Relaxed structures from a DFT study of interstitial F next to interstitial H in Si (Fd-3m)

They can include metastable forms and reference structures, such as a clean host or a free molecule. Learned potentials proposed many of the starting structures, and made any amorphous part.

A periodic cell (FHSi256), relaxed in HSE06:
258
Lattice="-10.8781 10.8781 10.8781 10.8781 -10.8781 10.8781 10.8781 10.8781 -10.8781" pbc="T T T"
Si 10.876 10.877 -10.877
Si 10.879 8.159 -8.146
Si 9.514 12.238 -6.796
F 7.465 8.847 -6.125
Si 5.451 5.437 -5.439
Si 10.879 10.866 -5.439
Si 8.416 7.9 -5.18
Si 4.08 4.083 -4.081
Si 12.265 6.785 -4.066
Si 6.801 12.238 -4.083
Si 6.813 6.704 -3.985
Si 9.611 9.504 -3.986
Si 5.436 2.717 -2.719
Si 8.186 5.371 -2.652
Si 13.616 5.428 -2.708
Si 10.944 8.131 -2.653
Si 5.451 8.158 -2.718
Si 2.72 10.877 -2.721
Si 8.158 10.865 -2.718
Si 5.44 13.597 -2.721
Si 2.718 16.322 -2.715
Si 4.076 1.359 -1.359
Si 1.36 4.081 -1.362
Si 12.243 4.074 -1.354
Si 4.08 6.8 -1.364
Si 6.802 9.514 -1.351
Si 4.08 12.237 -1.362
Si 9.516 12.236 -1.364
Si 1.357 14.959 -1.359
Si 6.794 14.959 -1.361
Si 6.793 4.042 -1.322
Si 9.531 6.785 -1.332
Si 5.437 -0.001 0
Si 2.717 2.72 0
Si 8.159 2.697 0.022
Si 13.6 2.716 0.003
Si 0.004 5.444 -0.001
Si 5.436 5.438 0.002
Si 10.889 5.428 0.019
Si 2.721 8.162 -0.004
Si 8.162 8.155 0.008
Si 5.438 10.879 0
Si 2.719 13.598 -0.002
Si 8.155 13.596 -0.004
Si 17.68 1.437 1.282
Si 4.077 -1.36 1.36
Si 6.795 1.347 1.373
Si 1.357 1.359 1.361
Si 12.223 1.363 1.356
Si 4.076 4.079 1.361
Si 9.512 4.076 1.368
Si 14.954 4.094 1.356
Si 1.363 6.803 1.356
Si 6.795 6.797 1.362
Si 12.241 6.804 1.368
Si -1.36 9.519 1.359
Si 4.079 9.518 1.358
Si 9.519 9.521 1.362
Si 1.36 12.237 1.357
Si 6.798 12.238 1.358
Si -1.362 14.961 1.361
Si 4.08 14.957 1.357
Si 1.356 17.678 1.361
H 16.244 0.073 2.646
Si 19.059 0.1 2.619
Si 5.439 -2.719 2.718
Si 2.719 0 2.719
Si 8.159 -0.006 2.725
Si 13.578 0.007 2.712
Si -0.002 2.719 2.721
Si 5.437 2.719 2.721
Si 10.87 2.723 2.724
Si 16.309 2.738 2.712
Si -2.716 5.441 2.717
Si 2.718 5.441 2.718
Si 8.154 5.441 2.723
Si 13.594 5.446 2.724
Si 0.001 8.159 2.717
Si 5.437 8.159 2.72
Si 10.876 8.163 2.723
Si 2.719 10.877 2.718
Si 8.157 10.88 2.72
Si 0 13.595 2.717
Si 5.44 13.597 2.718
Si -2.72 16.315 2.732
Si 2.721 16.316 2.718
Si 17.123 -0.807 3.527
Si 14.957 -4.076 4.082
Si 1.368 -1.364 4.083
Si 6.797 -1.359 4.078
Si 12.228 -1.354 4.074
Si 4.077 1.36 4.079
Si 9.515 1.36 4.083
Si 14.879 1.438 4.082
Si 1.358 4.081 4.076
Si 6.796 4.079 4.081
Si 12.201 4.116 4.078
Si -1.36 6.8 4.077
Si 4.078 6.798 4.078
Si 9.503 6.813 4.079
Si 1.36 9.517 4.077
Si 6.797 9.519 4.078
Si -1.359 12.235 4.076
Si 4.091 12.225 4.076
Si -4.076 14.948 4.083
Si 1.395 14.921 4.075
Si -1.267 17.584 4.093
Si 10.878 -5.438 5.436
Si 2.727 -2.723 5.443
Si 8.16 -2.712 5.432
Si 13.591 -2.714 5.433
Si 5.439 0.002 5.438
Si 10.876 0.003 5.443
Si -2.726 2.725 5.433
Si 2.715 2.718 5.436
Si 8.156 2.721 5.44
Si 13.54 2.776 5.445
Si -5.442 5.441 5.443
Si -0.002 5.438 5.436
Si 5.436 5.438 5.438
Si 10.854 5.462 5.442
Si -2.727 8.157 5.432
Si 2.718 8.157 5.437
Si 8.15 8.166 5.441
Si -0.002 10.875 5.435
Si 5.444 10.873 5.44
Si -2.716 13.589 5.443
Si 2.741 13.576 5.44
Si 16.216 0.101 5.461
Si 0.066 16.251 5.467
Si 9.519 -6.796 6.795
Si 6.798 -4.065 6.784
Si 12.237 -4.076 6.796
Si 4.081 -1.357 6.8
Si 9.517 -1.357 6.8
Si 14.957 -1.363 6.795
Si 1.355 1.358 6.797
Si 6.797 1.36 6.799
Si 12.233 1.366 6.801
Si -1.364 4.079 6.796
Si 4.075 4.076 6.795
Si 9.514 4.082 6.8
Si 14.951 4.084 6.801
Si -4.082 6.8 6.8
Si 1.357 6.797 6.795
Si 6.796 6.798 6.798
Si 12.235 6.802 6.8
Si -6.8 9.519 6.799
Si -1.375 9.518 6.784
Si 4.079 9.514 6.796
Si 9.519 9.521 6.798
Si -4.083 12.235 6.8
Si 1.363 12.229 6.794
Si 6.802 12.238 6.796
Si -1.347 14.929 6.813
Si 4.087 14.954 6.793
Si 8.161 -5.416 8.135
Si -0.024 8.156 8.135
Si 13.597 -5.436 8.155
Si 5.441 -2.715 8.157
Si 10.878 -2.717 8.157
Si 2.721 0.002 8.159
Si 8.157 0.002 8.159
Si -0.004 2.719 8.155
Si 5.437 2.72 8.157
Si 10.873 2.72 8.163
Si -2.723 5.438 8.157
Si 2.718 5.435 8.154
Si 8.155 5.44 8.159
Si -5.442 8.159 8.159
Si 5.436 8.155 8.157
Si 10.876 8.161 8.159
Si -2.724 10.875 8.157
Si 2.716 10.873 8.151
Si 8.162 10.881 8.157
Si 0.011 13.579 8.17
Si 5.443 13.601 8.151
Si 9.52 -9.512 9.513
Si 6.797 -6.763 9.482
Si 4.087 -4.074 9.522
Si 9.519 -4.076 9.516
Si 6.8 -1.357 9.519
Si 12.236 -1.356 9.517
Si 4.08 1.362 9.519
Si 9.514 1.363 9.522
Si 1.357 4.078 9.516
Si 6.794 4.081 9.517
Si -6.803 6.803 9.522
Si -1.364 6.797 9.516
Si 4.072 6.796 9.513
Si 9.515 6.802 9.518
Si -4.082 9.517 9.519
Si 1.323 9.519 9.482
Si 6.793 9.524 9.509
Si -1.366 12.229 9.522
Si 4.075 12.241 9.504
Si 1.396 -1.355 9.555
Si 8.164 -8.102 10.822
Si 2.662 8.153 10.822
Si 5.443 -5.432 10.875
Si 2.741 -2.72 10.9
Si 8.159 -2.718 10.877
Si 0 0.002 10.88
Si 5.44 0.002 10.878
Si 10.876 0.001 10.877
Si 2.719 2.722 10.878
Si 8.155 2.723 10.88
Si -5.441 5.441 10.877
Si -0.005 5.435 10.877
Si 5.44 5.44 10.879
Si 10.874 5.442 10.878
Si -8.163 8.162 10.88
Si -2.722 8.157 10.877
Si 8.152 8.164 10.872
Si -0.008 10.874 10.875
Si 5.431 10.885 10.859
Si 9.52 -6.794 12.232
Si 6.802 -4.077 12.238
Si 1.36 1.362 12.239
Si 6.798 1.361 12.238
Si -1.364 4.076 12.234
Si 4.08 4.082 12.239
Si -4.081 6.798 12.237
Si 1.354 6.796 12.232
Si 6.801 6.802 12.238
Si -1.363 9.514 12.238
Si 4.001 9.515 12.16
Si 9.514 9.515 12.238
Si 4.091 -1.357 12.251
Si 5.338 8.136 13.497
Si 5.444 -2.721 13.603
Si 2.719 0.002 13.599
Si 8.157 0 13.596
Si -0.002 2.72 13.596
Si 5.438 2.719 13.597
Si -2.721 5.438 13.595
Si 2.72 5.44 13.599
Si -0.003 8.155 13.595
Si 6.793 -6.789 14.952
Si 4.079 -4.077 14.961
Si 1.36 -1.357 14.959
Si 6.797 -1.358 14.956
Si -1.36 1.36 14.956
Si 4.079 1.361 14.957
Si -4.079 4.079 14.955
Si 1.358 4.081 14.954
Si -6.797 6.797 14.954
Si -1.361 6.798 14.955
Si 2.718 -2.718 16.319
Si 0 0.002 16.316
Si 5.437 0 16.316
Si -2.719 2.721 16.315
Si 2.721 2.723 16.314
Si -5.437 5.44 16.313
Si 1.363 1.363 17.673
Si 2.718 0.001 19.035
Si 0.004 2.72 19.032
Si 1.358 -1.356 20.395

A periodic cell (FHSi256), relaxed in DD-r2SCAN (8.5% exact exchange):
258
Lattice="-10.8755 10.8755 10.8755 10.8755 -10.8755 10.8755 10.8755 10.8755 -10.8755" pbc="T T T"
Si 10.874 10.874 -10.874
Si 10.876 8.157 -8.143
Si 9.512 12.234 -6.794
F 7.466 8.845 -6.126
Si 5.451 5.436 -5.437
Si 10.876 10.862 -5.437
Si 8.413 7.899 -5.18
Si 4.08 4.082 -4.08
Si 12.262 6.783 -4.064
Si 6.8 12.234 -4.082
Si 6.812 6.705 -3.985
Si 9.608 9.501 -3.986
Si 5.435 2.717 -2.718
Si 8.184 5.371 -2.652
Si 13.613 5.427 -2.707
Si 10.941 8.129 -2.652
Si 5.451 8.157 -2.717
Si 2.72 10.874 -2.72
Si 8.156 10.862 -2.717
Si 5.439 13.593 -2.72
Si 2.718 16.318 -2.714
Si 4.075 1.358 -1.358
Si 1.36 4.08 -1.361
Si 12.24 4.073 -1.354
Si 4.08 6.799 -1.363
Si 6.801 9.512 -1.35
Si 4.079 12.234 -1.362
Si 9.514 12.233 -1.363
Si 1.357 14.956 -1.358
Si 6.793 14.955 -1.361
Si 6.792 4.042 -1.323
Si 9.529 6.783 -1.331
Si 5.436 -0.001 0.001
Si 2.716 2.719 0
Si 8.157 2.697 0.022
Si 13.597 2.716 0.003
Si 0.004 5.442 0
Si 5.435 5.437 0.003
Si 10.886 5.427 0.019
Si 2.72 8.16 -0.004
Si 8.16 8.153 0.009
Si 5.437 10.876 0.001
Si 2.718 13.594 -0.002
Si 8.153 13.592 -0.004
Si 17.676 1.438 1.282
Si 4.076 -1.36 1.36
Si 20.387 -1.363 1.361
Si 6.793 1.347 1.373
Si 1.356 1.358 1.361
Si 12.219 1.363 1.356
Si 4.075 4.078 1.361
Si 9.51 4.075 1.368
Si 14.95 4.093 1.356
Si 1.363 6.801 1.356
Si 6.794 6.796 1.363
Si 12.238 6.802 1.368
Si -1.36 9.517 1.359
Si 4.078 9.516 1.358
Si 9.517 9.519 1.363
Si 1.36 12.234 1.357
Si 6.797 12.235 1.358
Si -1.362 14.958 1.362
Si 4.079 14.953 1.357
Si 1.355 17.674 1.362
Si 19.054 0.099 2.62
Si 5.437 -2.718 2.718
Si 2.719 0 2.719
Si 8.157 -0.005 2.724
Si 13.573 0.008 2.711
H 16.25 0.062 2.657
Si -0.002 2.718 2.721
Si 5.436 2.718 2.72
Si 10.868 2.722 2.724
Si 16.305 2.739 2.711
Si -2.716 5.44 2.717
Si 2.718 5.439 2.718
Si 8.152 5.439 2.722
Si 13.59 5.445 2.724
Si 0.001 8.157 2.717
Si 5.435 8.157 2.719
Si 10.873 8.161 2.722
Si 2.719 10.874 2.718
Si 8.155 10.877 2.719
Si 0 13.592 2.717
Si 5.438 13.594 2.718
Si -2.719 16.312 2.732
Si 2.721 16.312 2.717
Si 17.125 -0.813 3.532
Si 14.954 -4.074 4.082
Si 1.368 -1.364 4.083
Si 6.795 -1.359 4.078
Si 12.225 -1.354 4.073
Si 4.076 1.359 4.079
Si 9.513 1.359 4.083
Si 14.875 1.438 4.083
Si 1.357 4.08 4.075
Si 6.794 4.078 4.08
Si 12.198 4.114 4.078
Si -1.359 6.798 4.076
Si 4.077 6.797 4.078
Si 9.501 6.811 4.079
Si 1.359 9.515 4.076
Si 6.796 9.517 4.077
Si -1.359 12.232 4.076
Si 4.09 12.222 4.075
Si -4.075 14.945 4.083
Si 1.395 14.917 4.074
Si -1.268 17.581 4.093
Si 10.876 -5.437 5.435
Si 2.727 -2.723 5.442
Si 8.158 -2.712 5.431
Si 13.589 -2.713 5.433
Si 5.437 0.002 5.437
Si 10.873 0.002 5.442
Si -2.725 2.724 5.433
Si 2.714 2.717 5.435
Si 8.154 2.72 5.44
Si 13.537 2.775 5.445
Si -5.441 5.44 5.442
Si -0.002 5.437 5.435
Si 5.435 5.436 5.438
Si 10.852 5.461 5.441
Si -2.727 8.155 5.431
Si 2.717 8.155 5.436
Si 8.149 8.164 5.44
Si -0.002 10.872 5.434
Si 5.442 10.87 5.439
Si -2.715 13.586 5.442
Si 2.74 13.572 5.439
Si 16.213 0.099 5.461
Si 0.065 16.247 5.466
Si 9.517 -6.795 6.794
Si 6.797 -4.064 6.783
Si 12.235 -4.075 6.794
Si 4.081 -1.357 6.799
Si 9.515 -1.357 6.798
Si 14.954 -1.363 6.794
Si 1.355 1.357 6.796
Si 6.796 1.36 6.798
Si 12.229 1.365 6.8
Si -1.363 4.078 6.794
Si 4.074 4.074 6.794
Si 9.512 4.081 6.799
Si 14.947 4.083 6.8
Si -4.081 6.798 6.798
Si 1.356 6.795 6.794
Si 6.794 6.796 6.797
Si 12.232 6.8 6.799
Si -6.798 9.517 6.798
Si -1.374 9.516 6.783
Si 4.078 9.512 6.795
Si 9.516 9.519 6.797
Si -4.082 12.232 6.799
Si 1.362 12.226 6.792
Si 6.8 12.235 6.795
Si -1.346 14.926 6.811
Si 4.086 14.95 6.792
Si 8.159 -5.415 8.134
Si -0.024 8.154 8.134
Si 2.715 10.871 8.15
Si 5.442 13.598 8.15
Si 13.594 -5.435 8.154
Si 5.44 -2.715 8.155
Si 10.876 -2.716 8.156
Si 2.721 0.002 8.158
Si 8.156 0.002 8.158
Si -0.004 2.718 8.154
Si 5.436 2.719 8.155
Si 10.87 2.72 8.162
Si -2.722 5.437 8.156
Si 2.718 5.433 8.152
Si 8.153 5.439 8.158
Si -5.441 8.157 8.158
Si 5.435 8.153 8.155
Si 10.874 8.159 8.158
Si -2.724 10.872 8.155
Si 8.16 10.878 8.155
Si 0.011 13.575 8.168
Si 9.518 -9.51 9.511
Si 6.796 -6.761 9.48
Si 4.086 -4.073 9.52
Si 9.517 -4.075 9.514
Si 6.798 -1.357 9.517
Si 12.233 -1.356 9.515
Si 4.079 1.362 9.517
Si 9.512 1.363 9.52
Si 1.357 4.077 9.514
Si 6.793 4.08 9.515
Si -6.801 6.801 9.52
Si -1.363 6.795 9.514
Si 4.072 6.794 9.511
Si 9.512 6.8 9.517
Si -4.081 9.515 9.517
Si 1.323 9.517 9.48
Si 6.791 9.521 9.507
Si -1.365 12.226 9.52
Si 4.074 12.238 9.501
Si 1.395 -1.355 9.553
Si 8.163 -8.1 10.819
Si 2.662 8.15 10.819
Si 5.442 -5.43 10.872
Si 2.74 -2.72 10.898
Si 8.158 -2.717 10.875
Si 0 0.002 10.878
Si 5.438 0.002 10.876
Si 10.873 0.001 10.875
Si 2.718 2.721 10.876
Si 8.153 2.723 10.878
Si -5.439 5.439 10.875
Si -0.005 5.433 10.875
Si 5.439 5.439 10.877
Si 10.872 5.441 10.876
Si -8.161 8.16 10.878
Si -2.721 8.155 10.875
Si 8.151 8.162 10.871
Si -0.008 10.871 10.872
Si 5.429 10.883 10.855
Si 9.518 -6.792 12.229
Si 6.8 -4.076 12.235
Si 4.09 -1.356 12.248
Si 1.36 1.362 12.236
Si 6.797 1.361 12.235
Si -1.364 4.074 12.232
Si 4.079 4.081 12.236
Si -4.08 6.797 12.235
Si 1.354 6.794 12.229
Si 6.8 6.801 12.236
Si -1.362 9.512 12.235
Si 3.999 9.512 12.157
Si 5.338 8.134 13.495
Si 5.442 -2.72 13.6
Si 2.719 0.002 13.596
Si 8.155 0 13.593
Si -0.002 2.719 13.594
Si 5.437 2.718 13.594
Si -2.72 5.436 13.592
Si 2.72 5.439 13.596
Si -0.002 8.153 13.592
Si 6.791 -6.788 14.949
Si 4.078 -4.076 14.958
Si 1.359 -1.357 14.956
Si 6.796 -1.358 14.953
Si -1.36 1.36 14.953
Si 4.078 1.361 14.954
Si -4.077 4.078 14.952
Si 1.358 4.08 14.951
Si -6.795 6.796 14.951
Si -1.361 6.796 14.952
Si 2.717 -2.717 16.315
Si 0.001 0.002 16.313
Si 5.435 0 16.313
Si -2.718 2.72 16.312
Si 2.72 2.723 16.31
Si -5.435 5.439 16.309
Si 1.363 1.363 17.669
Si 2.718 0.001 19.031
Si 0.004 2.72 19.028
Si 1.357 -1.356 20.39

A periodic cell (FHSi256), relaxed in r2SCAN:
258
Lattice="-10.8885 10.8885 10.8885 10.8885 -10.8885 10.8885 10.8885 10.8885 -10.8885" pbc="T T T"
Si 10.887 10.887 -10.887
Si 10.889 8.166 -8.153
Si 9.523 12.248 -6.802
F 7.475 8.856 -6.133
Si 5.457 5.443 -5.444
Si 10.889 10.875 -5.444
Si 8.425 7.907 -5.184
Si 4.085 4.087 -4.084
Si 12.277 6.791 -4.069
Si 6.808 12.248 -4.087
Si 6.82 6.712 -3.99
Si 9.62 9.512 -3.99
Si 5.442 2.72 -2.721
Si 8.194 5.378 -2.655
Si 13.629 5.433 -2.711
Si 10.954 8.138 -2.655
Si 5.457 8.166 -2.721
Si 2.723 10.887 -2.723
Si 8.166 10.875 -2.721
Si 5.445 13.609 -2.723
Si 2.721 16.337 -2.717
Si 4.08 1.36 -1.36
Si 1.362 4.085 -1.363
Si 12.254 4.078 -1.355
Si 4.085 6.807 -1.365
Si 6.809 9.523 -1.352
Si 4.084 12.248 -1.363
Si 9.525 12.247 -1.365
Si 1.359 14.973 -1.359
Si 6.801 14.973 -1.362
Si 6.8 4.046 -1.324
Si 9.541 6.791 -1.333
Si 5.442 -0.001 0.001
Si 2.72 2.722 0
Si 8.167 2.7 0.022
Si 13.613 2.719 0.003
Si 0.004 5.449 0
Si 5.442 5.443 0.003
Si 10.899 5.433 0.019
Si 2.724 8.169 -0.004
Si 8.17 8.162 0.009
Si 5.443 10.889 0.001
Si 2.722 13.61 -0.002
Si 8.163 13.608 -0.004
Si 17.697 1.44 1.282
Si 4.081 -1.361 1.362
Si 20.411 -1.364 1.362
Si 6.802 1.348 1.374
Si 1.358 1.36 1.362
Si 12.234 1.365 1.358
Si 4.08 4.082 1.362
Si 9.521 4.08 1.37
Si 14.967 4.098 1.358
Si 1.364 6.809 1.358
Si 6.802 6.804 1.364
Si 12.252 6.811 1.37
Si -1.361 9.528 1.361
Si 4.083 9.527 1.36
Si 9.528 9.53 1.364
Si 1.361 12.248 1.359
Si 6.805 12.249 1.36
Si -1.363 14.976 1.364
Si 4.084 14.971 1.359
Si 1.356 17.695 1.364
Si 19.077 0.1 2.623
Si 5.444 -2.721 2.721
Si 2.722 0 2.722
Si 8.167 -0.005 2.728
Si 13.589 0.008 2.714
H 16.268 0.064 2.658
Si -0.002 2.721 2.724
Si 5.442 2.721 2.724
Si 10.88 2.726 2.727
Si 16.324 2.743 2.714
Si -2.719 5.446 2.72
Si 2.721 5.446 2.721
Si 8.161 5.446 2.726
Si 13.606 5.452 2.727
Si 0.001 8.167 2.72
Si 5.442 8.167 2.723
Si 10.886 8.171 2.726
Si 2.722 10.887 2.721
Si 8.165 10.89 2.723
Si 0 13.608 2.721
Si 5.445 13.61 2.721
Si -2.723 16.332 2.736
Si 2.724 16.332 2.721
Si 17.145 -0.813 3.535
Si 14.972 -4.079 4.087
Si 1.369 -1.365 4.088
Si 6.803 -1.36 4.083
Si 12.24 -1.356 4.078
Si 4.081 1.361 4.084
Si 9.525 1.361 4.087
Si 14.892 1.44 4.087
Si 1.359 4.084 4.08
Si 6.802 4.082 4.085
Si 12.213 4.119 4.083
Si -1.361 6.806 4.081
Si 4.082 6.805 4.083
Si 9.512 6.82 4.084
Si 1.361 9.526 4.081
Si 6.804 9.528 4.082
Si -1.36 12.247 4.08
Si 4.095 12.237 4.08
Si 1.397 14.935 4.079
Si -4.079 14.963 4.088
Si -1.269 17.601 4.099
Si 10.889 -5.443 5.442
Si 2.73 -2.726 5.449
Si 8.168 -2.715 5.437
Si 13.605 -2.717 5.439
Si 5.444 0.002 5.444
Si 10.886 0.002 5.448
Si -2.728 2.727 5.439
Si 2.718 2.72 5.441
Si 8.164 2.723 5.446
Si -5.447 5.446 5.448
Si -0.002 5.443 5.442
Si 5.441 5.443 5.444
Si 10.865 5.467 5.447
Si -2.73 8.164 5.437
Si 2.72 8.165 5.443
Si 8.158 8.174 5.447
Si -0.002 10.885 5.44
Si 5.449 10.883 5.446
Si -2.719 13.602 5.449
Si 2.744 13.589 5.445
Si 16.232 0.1 5.467
Si 13.553 2.779 5.451
Si 0.066 16.266 5.472
Si 9.529 -6.803 6.802
Si 6.805 -4.069 6.791
Si 12.249 -4.08 6.802
Si 4.085 -1.358 6.807
Si 9.526 -1.359 6.807
Si 14.972 -1.364 6.802
Si 1.356 1.359 6.804
Si 6.804 1.362 6.806
Si 12.244 1.367 6.809
Si -1.365 4.083 6.802
Si 4.079 4.079 6.802
Si 9.524 4.086 6.807
Si 14.965 4.088 6.809
Si -4.086 6.806 6.807
Si 1.358 6.803 6.802
Si 6.802 6.804 6.805
Si 12.246 6.808 6.807
Si -6.806 9.528 6.806
Si -1.376 9.527 6.791
Si 4.083 9.523 6.803
Si 9.528 9.53 6.805
Si -4.087 12.247 6.807
Si 1.364 12.241 6.8
Si 6.809 12.249 6.803
Si -1.348 14.943 6.82
Si 4.091 14.968 6.8
Si 8.169 -5.421 8.144
Si -0.024 8.164 8.143
Si 13.61 -5.441 8.163
Si 5.447 -2.718 8.165
Si 10.889 -2.72 8.165
Si 2.724 0.002 8.168
Si 8.165 0.002 8.168
Si -0.004 2.722 8.163
Si 5.443 2.723 8.165
Si 10.883 2.723 8.171
Si -2.725 5.443 8.165
Si 2.721 5.439 8.162
Si 8.163 5.445 8.168
Si -5.447 8.167 8.168
Si 5.441 8.163 8.165
Si 10.887 8.169 8.168
Si -2.727 10.885 8.165
Si 2.718 10.884 8.159
Si 8.17 10.891 8.165
Si 0.011 13.591 8.178
Si 5.448 13.614 8.159
Si 9.53 -9.522 9.523
Si 6.804 -6.769 9.492
Si 4.091 -4.078 9.531
Si 9.529 -4.08 9.525
Si 6.806 -1.359 9.528
Si 12.248 -1.357 9.526
Si 4.084 1.364 9.528
Si 9.523 1.364 9.532
Si 1.359 4.082 9.526
Si 6.801 4.085 9.526
Si -6.809 6.809 9.532
Si -1.365 6.803 9.525
Si 4.077 6.802 9.523
Si 9.524 6.808 9.528
Si -4.086 9.526 9.528
Si 1.324 9.528 9.492
Si 6.799 9.533 9.518
Si -1.367 12.241 9.531
Si 4.079 12.253 9.513
Si 1.397 -1.357 9.564
Si 8.173 -8.11 10.832
Si 2.665 8.159 10.832
Si 5.448 -5.437 10.885
Si 2.744 -2.723 10.911
Si 8.167 -2.72 10.888
Si 0 0.002 10.891
Si 5.445 0.001 10.889
Si 10.886 0.001 10.888
Si 2.722 2.724 10.889
Si 8.163 2.726 10.891
Si -5.446 5.446 10.888
Si -0.005 5.439 10.888
Si 5.445 5.445 10.89
Si 10.885 5.447 10.889
Si -8.171 8.169 10.891
Si -2.725 8.165 10.888
Si 8.16 8.172 10.884
Si -0.008 10.884 10.885
Si 5.436 10.896 10.867
Si 9.53 -6.8 12.244
Si 6.809 -4.081 12.25
Si 6.805 1.363 12.25
Si -1.365 4.079 12.246
Si -4.085 6.805 12.249
Si 1.356 6.802 12.244
Si -1.364 9.523 12.25
Si 4.004 9.523 12.171
Si 4.095 -1.358 12.263
Si 1.361 1.364 12.251
Si 4.084 4.086 12.251
Si 6.808 6.809 12.251
Si 5.344 8.144 13.511
Si 5.449 -2.724 13.616
Si 2.722 0.002 13.612
Si 8.165 0 13.609
Si -0.002 2.723 13.61
Si 5.443 2.722 13.611
Si -2.723 5.443 13.608
Si 2.723 5.445 13.613
Si -0.002 8.163 13.608
Si 6.799 -6.796 14.967
Si 4.083 -4.081 14.976
Si 1.361 -1.359 14.973
Si 6.804 -1.36 14.971
Si -1.361 1.362 14.971
Si 4.083 1.363 14.972
Si -4.082 4.082 14.969
Si 1.359 4.085 14.968
Si -6.803 6.804 14.969
Si -1.363 6.804 14.969
Si 2.72 -2.72 16.335
Si 0.001 0.002 16.332
Si 5.442 0 16.332
Si -2.721 2.723 16.331
Si 2.724 2.726 16.33
Si -5.442 5.446 16.329
Si 1.364 1.364 17.69
Si 2.721 0.001 19.054
Si 0.004 2.723 19.05
Si 1.359 -1.357 20.415
